Relaxed structures from a DFT study of the etch step (*Si)SiF3 + HCl(g) → *SiH + SiClF3(g) (HCl breaking the last Si-Si back bond; once the site has reacted with 2 F2) on Si(111), with one F on each top Si atom

They can include metastable forms, forms that only their symmetry keeps from distorting, and reference structures, such as a clean host or a free molecule. Many lattices were held, and may come from another functional. Learned potentials proposed many of the starting structures, and made any amorphous part.

A slab (1 Cl, 13 F, 10 H and 54 Si atoms), relaxed in r2SCAN+rVV10 with the first 27 atoms held:
78
Lattice="11.531 0 0 -5.7655 9.9861 0 0 0 27.5" pbc="T T F"
H 1.922 1.11 6
H 5.765 1.11 6
H 9.609 1.11 6
H 0 4.438 6
H 3.844 4.438 6
H 7.687 4.438 6
H -1.922 7.767 6
H 1.922 7.767 6
H 5.766 7.767 6
Si 1.922 1.11 7.495
Si 5.765 1.11 7.495
Si 9.609 1.11 7.495
Si 0 4.438 7.495
Si 3.844 4.438 7.495
Si 7.687 4.438 7.495
Si -1.922 7.767 7.495
Si 1.922 7.767 7.495
Si 5.766 7.767 7.495
Si 0 0 8.28
Si 3.844 0 8.28
Si 7.687 0 8.28
Si -1.922 3.329 8.28
Si 1.922 3.329 8.28
Si 5.766 3.329 8.28
Si -3.844 6.657 8.28
Si 0 6.657 8.28
Si 3.844 6.657 8.28
Si 3.82 0.031 10.612
Si 7.669 0.008 10.623
Si 11.506 0 10.612
Si 5.759 3.342 10.63
Si 9.603 3.32 10.628
Si 3.852 6.649 10.648
Si -3.745 6.684 10.566
Si 1.919 3.361 10.674
Si 0.073 6.63 10.669
Si 5.873 5.611 11.266
Si -3.864 8.875 11.347
Si -0.037 8.881 11.348
Si -0.006 2.21 11.402
Si 7.67 2.224 11.42
Si -1.875 5.538 11.407
Si 3.822 8.875 11.399
Si 3.829 2.232 11.458
Si 1.988 5.546 11.649
F 4.543 4.475 13.492
Si 5.825 5.488 13.572
Si -0.037 2.156 13.742
Si -4.032 8.612 13.655
Si -0.198 8.943 13.663
Si 3.719 8.858 13.745
Si 3.63 1.921 13.804
Si 7.617 2.193 13.781
Si -1.932 5.492 13.755
Si 1.834 5.667 14.157
Si 1.722 0.771 14.472
Si 9.552 1.087 14.519
Si 7.669 4.413 14.514
Si 5.558 7.603 14.483
Si -2.034 7.718 14.469
Si 1.696 7.972 14.545
Si 5.671 1.12 14.552
Si -0.074 4.349 14.605
F 3.045 3.146 14.727
F 4.692 4.695 16.012
F 1.73 0.78 16.075
F 9.586 1.083 16.12
F 7.657 4.469 16.114
Si 3.173 5.171 16.075
F 5.721 7.659 16.074
F -2.061 7.836 16.065
F 1.659 8.452 16.082
F 5.728 1.03 16.151
F -0.343 4.137 16.172
F 3.287 6.552 16.84
F 2.412 4.171 17.017
Cl 0.167 6.451 17.911
H 0.648 7.624 18.089

A slab (1 Cl, 13 F, 10 H and 54 Si atoms), relaxed in r2SCAN+rVV10 with the first 27 atoms held:
78
Lattice="11.531 0 0 -5.7655 9.9861 0 0 0 27.5" pbc="T T F"
H 1.922 1.11 6
H 5.765 1.11 6
H 9.609 1.11 6
H 0 4.438 6
H 3.844 4.438 6
H 7.687 4.438 6
H -1.922 7.767 6
H 1.922 7.767 6
H 5.766 7.767 6
Si 1.922 1.11 7.495
Si 5.765 1.11 7.495
Si 9.609 1.11 7.495
Si 0 4.438 7.495
Si 3.844 4.438 7.495
Si 7.687 4.438 7.495
Si -1.922 7.767 7.495
Si 1.922 7.767 7.495
Si 5.766 7.767 7.495
Si 0 0 8.28
Si 3.844 0 8.28
Si 7.687 0 8.28
Si -1.922 3.329 8.28
Si 1.922 3.329 8.28
Si 5.766 3.329 8.28
Si -3.844 6.657 8.28
Si 0 6.657 8.28
Si 3.844 6.657 8.28
Si 3.819 0.017 10.609
Si 7.657 0.019 10.628
Si 11.497 0.005 10.608
Si 5.76 3.347 10.627
Si 9.608 3.327 10.631
Si 3.863 6.643 10.64
Si -3.724 6.679 10.572
Si 1.905 3.334 10.654
Si 0.071 6.626 10.69
Si 5.886 5.616 11.261
Si -3.876 8.875 11.336
Si -0.017 2.207 11.422
Si 3.826 2.223 11.426
Si 7.671 2.237 11.422
Si -0.036 8.885 11.384
Si 3.808 8.87 11.38
Si -1.866 5.531 11.464
Si 2.005 5.513 11.606
F 4.586 4.493 13.514
Si 5.857 5.516 13.567
Si -4.047 8.672 13.642
Si 3.759 8.89 13.724
Si -0.295 9.08 13.704
Si 3.55 1.972 13.76
Si 7.612 2.238 13.783
Si -0.075 2.288 13.757
Si -1.89 5.54 13.834
Si 1.857 5.39 14.098
H 1.211 6.848 14.259
Si 1.634 0.834 14.456
Si 9.564 1.126 14.499
F 2.901 3.289 14.532
Si 7.697 4.459 14.531
Si 5.574 7.621 14.485
Si -2.085 7.776 14.528
Si 5.605 1.281 14.561
Si 1.683 8.338 14.609
Si -0.14 4.454 14.962
F 4.648 4.859 16.015
F 1.682 0.823 16.058
F 9.558 1.025 16.096
F 7.626 4.485 16.131
Si 3.128 5.315 16.121
F 5.705 7.67 16.077
F -2.257 8.008 16.101
F 5.663 1.191 16.158
F -0.484 3.455 16.194
F 1.706 8.668 16.155
Cl 0.013 6.096 16.483
F 3.194 6.687 16.886
F 2.44 4.224 17.018

A slab (1 Cl, 13 F, 10 H and 54 Si atoms), relaxed in r2SCAN+rVV10 with the first 27 atoms held:
78
Lattice="11.531 0 0 -5.7655 9.9861 0 0 0 27.5" pbc="T T F"
H 1.922 1.11 6
H 5.765 1.11 6
H 9.609 1.11 6
H 0 4.438 6
H 3.844 4.438 6
H 7.687 4.438 6
H -1.922 7.767 6
H 1.922 7.767 6
H 5.766 7.767 6
Si 1.922 1.11 7.495
Si 5.765 1.11 7.495
Si 9.609 1.11 7.495
Si 0 4.438 7.495
Si 3.844 4.438 7.495
Si 7.687 4.438 7.495
Si -1.922 7.767 7.495
Si 1.922 7.767 7.495
Si 5.766 7.767 7.495
Si 0 0 8.28
Si 3.844 0 8.28
Si 7.687 0 8.28
Si -1.922 3.329 8.28
Si 1.922 3.329 8.28
Si 5.766 3.329 8.28
Si -3.844 6.657 8.28
Si 0 6.657 8.28
Si 3.844 6.657 8.28
Si 3.843 0.016 10.62
Si 7.67 0.013 10.648
Si 1.909 3.321 10.624
Si 9.593 3.331 10.627
Si 5.762 3.354 10.628
Si -3.734 6.693 10.562
Si 3.862 6.659 10.642
Si 5.701 9.961 10.63
Si 0.083 6.642 10.676
Si 5.883 5.625 11.258
Si -3.865 8.889 11.324
Si -0.02 2.2 11.367
Si 3.823 2.232 11.414
Si 7.665 2.235 11.441
Si -1.865 5.549 11.409
Si -0.014 8.889 11.438
Si 2.009 5.491 11.534
Si 3.78 8.853 11.513
F 4.58 4.49 13.468
Si 5.853 5.519 13.564
Si -4.025 8.648 13.621
Si 3.546 2.027 13.748
Si -0.072 2.15 13.692
Si 7.607 2.233 13.809
Si -1.905 5.543 13.757
Si -0.235 9.087 13.776
Si 1.834 5.574 13.949
H 1.268 6.974 13.88
Si 3.681 8.83 13.924
Si 1.699 0.803 14.447
Si 9.554 1.118 14.55
Si 7.7 4.462 14.517
Si 5.609 7.626 14.523
Si -2.048 7.767 14.5
Si 5.566 1.321 14.572
F 2.878 3.288 14.579
Si -0.07 4.331 14.553
Si 1.595 8.513 15.097
F 4.621 4.693 15.925
Si 3.19 5.393 15.934
F 1.711 0.82 16.05
F 9.76 1.301 16.127
F -0.253 4.197 16.139
F 7.665 4.525 16.116
F 5.969 7.674 16.082
F -2.208 7.83 16.092
F 1.866 9.735 16.121
F 5.496 1.342 16.17
F 3.574 6.81 16.543
Cl 0.773 7.206 16.502
F 2.357 4.581 16.986

A slab (1 Cl, 13 F, 10 H and 54 Si atoms), relaxed in r2SCAN+rVV10 with the first 27 atoms held:
78
Lattice="11.531 0 0 -5.7655 9.9861 0 0 0 27.5" pbc="T T F"
H 1.922 1.11 6
H 5.765 1.11 6
H 9.609 1.11 6
H 0 4.438 6
H 3.844 4.438 6
H 7.687 4.438 6
H -1.922 7.767 6
H 1.922 7.767 6
H 5.766 7.767 6
Si 1.922 1.11 7.495
Si 5.765 1.11 7.495
Si 9.609 1.11 7.495
Si 0 4.438 7.495
Si 3.844 4.438 7.495
Si 7.687 4.438 7.495
Si -1.922 7.767 7.495
Si 1.922 7.767 7.495
Si 5.766 7.767 7.495
Si 0 0 8.28
Si 3.844 0 8.28
Si 7.687 0 8.28
Si -1.922 3.329 8.28
Si 1.922 3.329 8.28
Si 5.766 3.329 8.28
Si -3.844 6.657 8.28
Si 0 6.657 8.28
Si 3.844 6.657 8.28
Si 7.677 0 10.635
Si 1.929 3.305 10.636
Si 5.753 3.336 10.646
Si 9.598 3.313 10.631
Si 0.048 6.642 10.614
Si -3.745 6.667 10.589
Si 3.895 6.658 10.622
Si 5.761 9.972 10.627
Si 3.858 0.032 10.654
Si 5.872 5.591 11.32
Si -0.009 2.202 11.41
Si 7.667 2.217 11.43
Si -1.868 5.52 11.428
Si 1.985 5.527 11.369
Si -3.831 8.868 11.379
Si 0 8.866 11.427
Si 3.835 8.871 11.419
Si 3.831 2.248 11.531
H 0.168 6.499 13.085
Si 5.779 5.569 13.642
Si 1.404 5.812 13.618
F 4.348 4.812 13.74
Si -3.9 8.663 13.708
Si -0.039 2.111 13.759
Si 7.598 2.208 13.792
Si -1.958 5.45 13.795
Si -0.069 8.93 13.789
Si 3.805 8.871 13.78
Si 3.624 2.069 13.933
Si 1.766 0.82 14.522
Si 9.532 1.099 14.53
Si 7.609 4.422 14.537
Si -1.931 7.683 14.529
Si 5.68 7.696 14.533
Si 5.669 1.145 14.605
Si -0.059 4.287 14.595
Si 1.872 7.87 14.608
F 3.057 3.281 14.868
F 1.703 0.805 16.129
F 9.564 1.111 16.136
F 7.674 4.486 16.141
F -1.972 7.737 16.134
F 5.759 7.715 16.136
F 5.797 1.027 16.201
F -0.018 4.274 16.195
F 1.892 7.904 16.207
F 3.622 5.739 16.341
F 5.121 3.737 16.649
Si 4.109 4.678 17.399
Cl 2.582 3.648 18.141
F 4.883 5.435 18.525

A slab (1 Cl, 13 F, 10 H and 54 Si atoms), relaxed in r2SCAN+rVV10 with the first 27 atoms held:
78
Lattice="11.531 0 0 -5.7655 9.9861 0 0 0 27.5" pbc="T T F"
H 1.922 1.11 6
H 5.765 1.11 6
H 9.609 1.11 6
H 0 4.438 6
H 3.844 4.438 6
H 7.687 4.438 6
H -1.922 7.767 6
H 1.922 7.767 6
H 5.766 7.767 6
Si 1.922 1.11 7.495
Si 5.765 1.11 7.495
Si 9.609 1.11 7.495
Si 0 4.438 7.495
Si 3.844 4.438 7.495
Si 7.687 4.438 7.495
Si -1.922 7.767 7.495
Si 1.922 7.767 7.495
Si 5.766 7.767 7.495
Si 0 0 8.28
Si 3.844 0 8.28
Si 7.687 0 8.28
Si -1.922 3.329 8.28
Si 1.922 3.329 8.28
Si 5.766 3.329 8.28
Si -3.844 6.657 8.28
Si 0 6.657 8.28
Si 3.844 6.657 8.28
Si 3.864 0.021 10.614
Si 11.517 0.008 10.616
Si 5.771 3.337 10.633
Si 9.59 3.319 10.626
Si 3.84 6.63 10.65
Si -3.779 6.701 10.573
Si 1.925 9.969 10.626
Si 1.919 3.329 10.655
Si 0.041 6.606 10.659
Si 5.86 5.596 11.301
Si -0.015 2.221 11.413
Si 7.671 2.2 11.414
Si -1.93 5.539 11.399
Si -0.002 8.846 11.371
Si -3.834 8.912 11.352
Si 3.851 8.86 11.408
Si 3.845 2.227 11.452
Si 1.947 5.501 11.591
F 4.162 5.604 13.646
Si 5.788 5.798 13.615
Si -2.21 5.554 13.73
Si -0.046 8.765 13.7
Si -3.827 9.011 13.677
Si 3.871 2.047 13.822
Si 7.584 2.184 13.766
Si -0.096 2.265 13.762
Si 3.813 8.883 13.757
Si 1.686 5.525 14.046
Si 5.76 0.92 14.526
Si 9.534 1.115 14.521
F 4.257 3.457 14.535
Si 7.409 4.399 14.528
Si -2.017 7.767 14.48
Si 1.874 7.802 14.536
Si 5.832 7.942 14.513
Si 1.834 1.184 14.554
Si -0.333 4.465 14.552
F 1.725 0.913 16.126
F 5.797 0.928 16.128
F 9.554 1.111 16.122
F -0.454 4.335 16.15
F 7.456 4.413 16.126
Si 2.708 4.872 16.077
F -2.018 7.777 16.079
F 5.888 7.922 16.111
F 1.896 8.083 16.12
F 4.179 5.41 16.304
F 2.627 3.353 16.502
F 1.823 5.621 17.158
H 0.784 7.27 18.21
Cl -0.065 8.017 18.81

A slab (1 Cl, 13 F, 10 H and 54 Si atoms), relaxed in r2SCAN+rVV10 with the first 27 atoms held:
78
Lattice="11.531 0 0 -5.7655 9.9861 0 0 0 27.5" pbc="T T F"
H 1.922 1.11 6
H 5.765 1.11 6
H 9.609 1.11 6
H 0 4.438 6
H 3.844 4.438 6
H 7.687 4.438 6
H -1.922 7.767 6
H 1.922 7.767 6
H 5.766 7.767 6
Si 1.922 1.11 7.495
Si 5.765 1.11 7.495
Si 9.609 1.11 7.495
Si 0 4.438 7.495
Si 3.844 4.438 7.495
Si 7.687 4.438 7.495
Si -1.922 7.767 7.495
Si 1.922 7.767 7.495
Si 5.766 7.767 7.495
Si 0 0 8.28
Si 3.844 0 8.28
Si 7.687 0 8.28
Si -1.922 3.329 8.28
Si 1.922 3.329 8.28
Si 5.766 3.329 8.28
Si -3.844 6.657 8.28
Si 0 6.657 8.28
Si 3.844 6.657 8.28
Si 3.821 0.029 10.612
Si 7.669 0.008 10.623
Si 5.759 3.342 10.63
Si 9.603 3.32 10.628
Si 3.853 6.65 10.648
Si -3.745 6.684 10.566
Si 5.74 9.985 10.613
Si 1.92 3.361 10.673
Si 0.076 6.629 10.669
Si 5.873 5.611 11.266
Si -3.863 8.874 11.35
Si -0.035 8.88 11.349
Si -0.005 2.211 11.401
Si 7.67 2.224 11.421
Si -1.875 5.538 11.405
Si 3.821 8.876 11.401
Si 3.829 2.231 11.456
Si 1.991 5.545 11.649
F 4.543 4.475 13.49
Si 5.823 5.489 13.572
Si -0.036 2.156 13.742
Si -4.031 8.611 13.659
Si -0.196 8.944 13.663
Si 3.717 8.86 13.747
Si 3.63 1.92 13.802
Si 7.616 2.196 13.782
Si -1.932 5.492 13.751
Si 1.836 5.667 14.158
Si 1.723 0.771 14.472
Si 9.552 1.09 14.518
Si 7.668 4.417 14.515
Si 5.556 7.603 14.484
Si -2.031 7.717 14.47
Si 1.695 7.97 14.547
Si 5.671 1.122 14.552
Si -0.074 4.35 14.603
F 3.043 3.147 14.718
F 4.691 4.693 16.01
F 1.734 0.783 16.075
F 9.586 1.091 16.12
F 7.658 4.477 16.114
Si 3.171 5.166 16.08
F 5.711 7.656 16.076
F -2.048 7.825 16.067
F 1.655 8.437 16.087
F 5.726 1.035 16.151
F -0.346 4.143 16.17
F 3.284 6.539 16.858
F 2.415 4.153 17.013
Cl 0.205 6.425 17.971
H 0.738 7.575 18.151

A slab (1 Cl, 13 F, 10 H and 54 Si atoms), relaxed in r2SCAN+rVV10 with the first 27 atoms held:
78
Lattice="11.531 0 0 -5.7655 9.9861 0 0 0 27.5" pbc="T T F"
H 1.922 1.11 6
H 5.765 1.11 6
H 9.609 1.11 6
H 0 4.438 6
H 3.844 4.438 6
H 7.687 4.438 6
H -1.922 7.767 6
H 1.922 7.767 6
H 5.766 7.767 6
Si 1.922 1.11 7.495
Si 5.765 1.11 7.495
Si 9.609 1.11 7.495
Si 0 4.438 7.495
Si 3.844 4.438 7.495
Si 7.687 4.438 7.495
Si -1.922 7.767 7.495
Si 1.922 7.767 7.495
Si 5.766 7.767 7.495
Si 0 0 8.28
Si 3.844 0 8.28
Si 7.687 0 8.28
Si -1.922 3.329 8.28
Si 1.922 3.329 8.28
Si 5.766 3.329 8.28
Si -3.844 6.657 8.28
Si 0 6.657 8.28
Si 3.844 6.657 8.28
Si 3.818 0.027 10.611
Si 7.671 0.008 10.624
Si 11.501 -0.001 10.624
Si 5.758 3.344 10.629
Si 9.604 3.317 10.627
Si -3.745 6.687 10.565
Si 3.858 6.657 10.645
Si 1.918 3.352 10.669
Si 0.077 6.63 10.664
Si 5.874 5.613 11.263
Si -0.036 8.881 11.343
Si -0.007 2.213 11.421
Si 7.669 2.225 11.419
Si -1.874 5.537 11.392
Si -3.865 8.874 11.361
Si 3.816 8.876 11.426
Si 3.829 2.228 11.453
Si 1.998 5.54 11.618
F 4.568 4.453 13.489
Si 5.832 5.488 13.569
Si -1.928 5.491 13.734
Si -4.03 8.606 13.676
Si -0.195 8.946 13.655
Si 3.631 1.912 13.796
Si -0.039 2.162 13.772
Si 7.614 2.198 13.779
Si 3.705 8.857 13.785
Si 1.86 5.657 14.093
Si 1.725 0.77 14.482
Si 9.545 1.094 14.534
Si 7.677 4.419 14.51
Si 5.553 7.597 14.499
Si -2.019 7.709 14.469
Si 1.672 7.94 14.549
Si 5.673 1.121 14.551
Si -0.055 4.379 14.588
F 3.042 3.141 14.714
F 4.692 4.645 16.01
Si 3.184 5.151 16.024
F 1.754 0.79 16.085
F 5.728 1.042 16.147
F 9.569 1.109 16.135
F 7.668 4.485 16.107
F 5.724 7.638 16.088
F -1.986 7.768 16.068
F 1.519 8.267 16.111
F -0.28 4.319 16.179
F 3.289 6.527 16.792
F 2.371 4.181 16.965
H 0.647 4.116 18.493
Cl 0.429 4.365 19.728

A slab (1 Cl, 13 F, 10 H and 54 Si atoms), relaxed in r2SCAN+rVV10 with the first 27 atoms held:
78
Lattice="11.531 0 0 -5.7655 9.9861 0 0 0 27.5" pbc="T T F"
H 1.922 1.11 6
H 5.765 1.11 6
H 9.609 1.11 6
H 0 4.438 6
H 3.844 4.438 6
H 7.687 4.438 6
H -1.922 7.767 6
H 1.922 7.767 6
H 5.766 7.767 6
Si 1.922 1.11 7.495
Si 5.765 1.11 7.495
Si 9.609 1.11 7.495
Si 0 4.438 7.495
Si 3.844 4.438 7.495
Si 7.687 4.438 7.495
Si -1.922 7.767 7.495
Si 1.922 7.767 7.495
Si 5.766 7.767 7.495
Si 0 0 8.28
Si 3.844 0 8.28
Si 7.687 0 8.28
Si -1.922 3.329 8.28
Si 1.922 3.329 8.28
Si 5.766 3.329 8.28
Si -3.844 6.657 8.28
Si 0 6.657 8.28
Si 3.844 6.657 8.28
Si 3.821 0.03 10.612
Si 7.67 0.008 10.623
Si 11.505 0 10.614
Si 5.759 3.342 10.63
Si 9.603 3.32 10.627
Si -3.746 6.685 10.565
Si 3.854 6.651 10.647
Si 1.92 3.36 10.673
Si 0.076 6.629 10.668
Si 5.873 5.611 11.265
Si -0.035 8.88 11.346
Si -0.005 2.212 11.404
Si 7.67 2.223 11.421
Si -1.875 5.538 11.401
Si -3.863 8.875 11.35
Si 3.821 8.875 11.404
Si 3.829 2.231 11.458
Si 1.992 5.544 11.645
F 4.545 4.473 13.491
Si 5.825 5.488 13.571
Si -0.036 2.158 13.747
Si -1.933 5.491 13.746
Si -4.03 8.612 13.66
Si -0.196 8.943 13.659
Si 3.632 1.92 13.805
Si 7.617 2.194 13.781
Si 3.718 8.858 13.751
Si 1.839 5.665 14.149
Si 1.724 0.772 14.474
Si 9.553 1.089 14.52
Si 7.67 4.415 14.512
Si 5.558 7.602 14.485
Si -2.029 7.714 14.467
Si 1.693 7.967 14.545
Si 5.673 1.117 14.552
Si -0.072 4.356 14.601
F 3.049 3.145 14.728
F 4.691 4.694 16.011
F 1.737 0.781 16.077
F 9.584 1.091 16.122
F 7.66 4.475 16.112
Si 3.171 5.167 16.073
F 5.716 7.654 16.076
F -2.039 7.816 16.064
F 1.637 8.423 16.087
F 5.729 1.025 16.151
F -0.339 4.173 16.171
F 3.282 6.546 16.842
F 2.41 4.164 17.013
Cl 0.202 6.43 18.04
H 0.761 7.564 18.239

A slab (10 F, 10 H and 53 Si atoms), relaxed in r2SCAN+rVV10 with the first 27 atoms held:
73
Lattice="11.531 0 0 -5.7655 9.9861 0 0 0 27.5" pbc="T T F"
H 1.922 1.11 6
H 5.766 1.11 6
H 9.609 1.11 6
H 0 4.438 6
H 3.844 4.438 6
H 7.687 4.438 6
H -1.922 7.767 6
H 1.922 7.767 6
H 5.766 7.767 6
Si 1.922 1.11 7.495
Si 5.766 1.11 7.495
Si 9.609 1.11 7.495
Si 0 4.438 7.495
Si 3.844 4.438 7.495
Si 7.687 4.438 7.495
Si -1.922 7.767 7.495
Si 1.922 7.767 7.495
Si 5.766 7.767 7.495
Si 0 0 8.28
Si 3.844 0 8.28
Si 7.687 0 8.28
Si -1.922 3.329 8.28
Si 1.922 3.329 8.28
Si 5.766 3.329 8.28
Si -3.844 6.658 8.28
Si 0 6.658 8.28
Si 3.844 6.658 8.28
Si 1.932 3.3 10.634
Si 5.758 3.335 10.641
Si 9.599 3.314 10.631
Si 0.029 6.637 10.616
Si -3.755 6.671 10.594
Si 3.883 6.654 10.619
Si 1.915 9.975 10.632
Si 5.767 9.974 10.626
Si 3.871 0.037 10.661
Si 5.859 5.588 11.316
Si -0.007 2.204 11.411
Si 7.672 2.208 11.413
Si -1.888 5.517 11.444
Si 1.967 5.52 11.355
Si -3.821 8.878 11.379
Si 0.009 8.857 11.443
Si 3.843 8.868 11.414
Si 3.841 2.259 11.538
H 0.138 6.488 13.091
Si 5.736 5.628 13.634
Si 1.379 5.788 13.597
Si -3.845 8.746 13.713
Si -0.041 2.122 13.761
Si 7.609 2.188 13.766
F 4.202 5.112 13.765
Si -2.024 5.447 13.821
Si -0.019 8.871 13.817
Si 3.832 8.863 13.771
Si 3.709 2.075 13.95
Si 1.803 0.906 14.536
Si 9.539 1.089 14.524
Si 7.516 4.393 14.53
Si -1.924 7.685 14.545
Si 5.753 7.761 14.522
Si 5.718 1.083 14.59
Si -0.1 4.291 14.604
Si 1.929 7.806 14.604
F 3.403 3.297 14.967
F 1.733 0.865 16.14
F 9.554 1.101 16.129
F 7.485 4.395 16.135
F -1.976 7.738 16.149
F 5.787 7.758 16.126
F 5.829 1.071 16.193
F -0.034 4.274 16.201
F 2.009 7.764 16.201

A slab (10 F, 10 H and 53 Si atoms), relaxed in r2SCAN+rVV10 with the first 27 atoms held:
73
Lattice="11.531 0 0 -5.7655 9.9861 0 0 0 27.5" pbc="T T F"
H 1.922 1.11 6
H 5.766 1.11 6
H 9.609 1.11 6
H 0 4.438 6
H 3.844 4.438 6
H 7.687 4.438 6
H -1.922 7.767 6
H 1.922 7.767 6
H 5.766 7.767 6
Si 1.922 1.11 7.495
Si 5.766 1.11 7.495
Si 9.609 1.11 7.495
Si 0 4.438 7.495
Si 3.844 4.438 7.495
Si 7.687 4.438 7.495
Si -1.922 7.767 7.495
Si 1.922 7.767 7.495
Si 5.766 7.767 7.495
Si 0 0 8.28
Si 3.844 0 8.28
Si 7.687 0 8.28
Si -1.922 3.329 8.28
Si 1.922 3.329 8.28
Si 5.766 3.329 8.28
Si -3.844 6.658 8.28
Si 0 6.658 8.28
Si 3.844 6.658 8.28
Si 0.009 0.016 10.622
Si 7.703 0.003 10.627
Si 1.927 3.321 10.624
Si 5.764 3.35 10.649
Si 9.6 3.332 10.628
Si -0.019 6.644 10.609
Si 3.833 6.658 10.64
Si 7.639 6.655 10.648
Si -1.889 9.96 10.601
Si -0.001 2.232 11.412
Si 3.854 2.181 11.372
Si 7.683 2.22 11.422
Si 1.895 5.544 11.387
Si -1.955 5.555 11.397
Si 0.035 8.849 11.399
Si -3.821 8.898 11.375
Si 3.864 8.884 11.41
Si 5.72 5.557 11.536
Si 4.042 2.047 13.703
Si 1.826 5.484 13.722
Si -2.032 5.574 13.741
Si 0.16 8.705 13.742
Si -3.645 9.098 13.698
Si 7.697 2.209 13.779
Si 0.007 2.273 13.767
Si 3.941 8.893 13.759
Si 5.87 5.806 13.939
F 4.61 3.491 14.186
H 2.825 4.497 14.157
Si 5.896 0.891 14.51
Si 9.638 1.122 14.522
Si 2.007 1.306 14.532
Si -0.125 4.494 14.501
Si 2.102 7.646 14.527
Si -1.861 7.79 14.491
Si 6.006 8.051 14.508
Si 7.637 4.423 14.587
F 4.587 5.714 14.935
F 5.849 0.932 16.114
F 9.635 1.115 16.126
F 1.969 1.222 16.132
F -0.107 4.5 16.107
F 2.068 7.68 16.128
F -1.896 7.806 16.095
F 5.991 8.121 16.112
F 7.763 4.374 16.185

A slab (10 F, 10 H and 53 Si atoms), relaxed in r2SCAN+rVV10 with the first 27 atoms held:
73
Lattice="11.531 0 0 -5.7655 9.9861 0 0 0 27.5" pbc="T T F"
H 1.922 1.11 6
H 5.765 1.11 6
H 9.609 1.11 6
H 0 4.438 6
H 3.844 4.438 6
H 7.687 4.438 6
H -1.922 7.767 6
H 1.922 7.767 6
H 5.766 7.767 6
Si 1.922 1.11 7.495
Si 5.765 1.11 7.495
Si 9.609 1.11 7.495
Si 0 4.438 7.495
Si 3.844 4.438 7.495
Si 7.687 4.438 7.495
Si -1.922 7.767 7.495
Si 1.922 7.767 7.495
Si 5.766 7.767 7.495
Si 0 0 8.28
Si 3.844 0 8.28
Si 7.687 0 8.28
Si -1.922 3.329 8.28
Si 1.922 3.329 8.28
Si 5.766 3.329 8.28
Si -3.844 6.657 8.28
Si 0 6.657 8.28
Si 3.844 6.657 8.28
Si 1.932 3.3 10.633
Si 5.755 3.335 10.642
Si 9.6 3.313 10.63
Si 0.032 6.638 10.616
Si -3.751 6.667 10.593
Si 3.886 6.655 10.617
Si 1.913 9.979 10.632
Si 5.767 9.972 10.625
Si 3.867 0.036 10.661
Si 5.861 5.589 11.313
Si -0.007 2.202 11.408
Si 7.671 2.211 11.414
Si -1.882 5.516 11.447
Si 1.971 5.522 11.355
Si -3.823 8.872 11.379
Si 0.006 8.859 11.442
Si 3.841 8.87 11.41
Si 3.837 2.256 11.538
H 0.148 6.488 13.092
Si 5.748 5.61 13.631
Si 1.391 5.793 13.598
Si -3.861 8.711 13.711
Si -0.033 2.117 13.757
Si 7.61 2.195 13.769
F 4.245 5.014 13.764
Si -1.996 5.443 13.825
Si -0.032 8.891 13.815
Si 3.826 8.869 13.766
Si 3.683 2.069 13.949
Si 1.794 0.87 14.529
Si 9.541 1.095 14.523
Si 7.543 4.402 14.53
Si -1.922 7.683 14.544
Si 5.726 7.739 14.523
Si 5.707 1.107 14.595
Si -0.074 4.284 14.604
Si 1.918 7.823 14.599
F 3.299 3.277 14.959
F 1.721 0.837 16.133
F 9.56 1.104 16.128
F 7.502 4.405 16.135
F -1.975 7.739 16.148
F 5.758 7.743 16.126
F 5.818 1.086 16.197
F -0.005 4.262 16.2
F 1.998 7.783 16.196
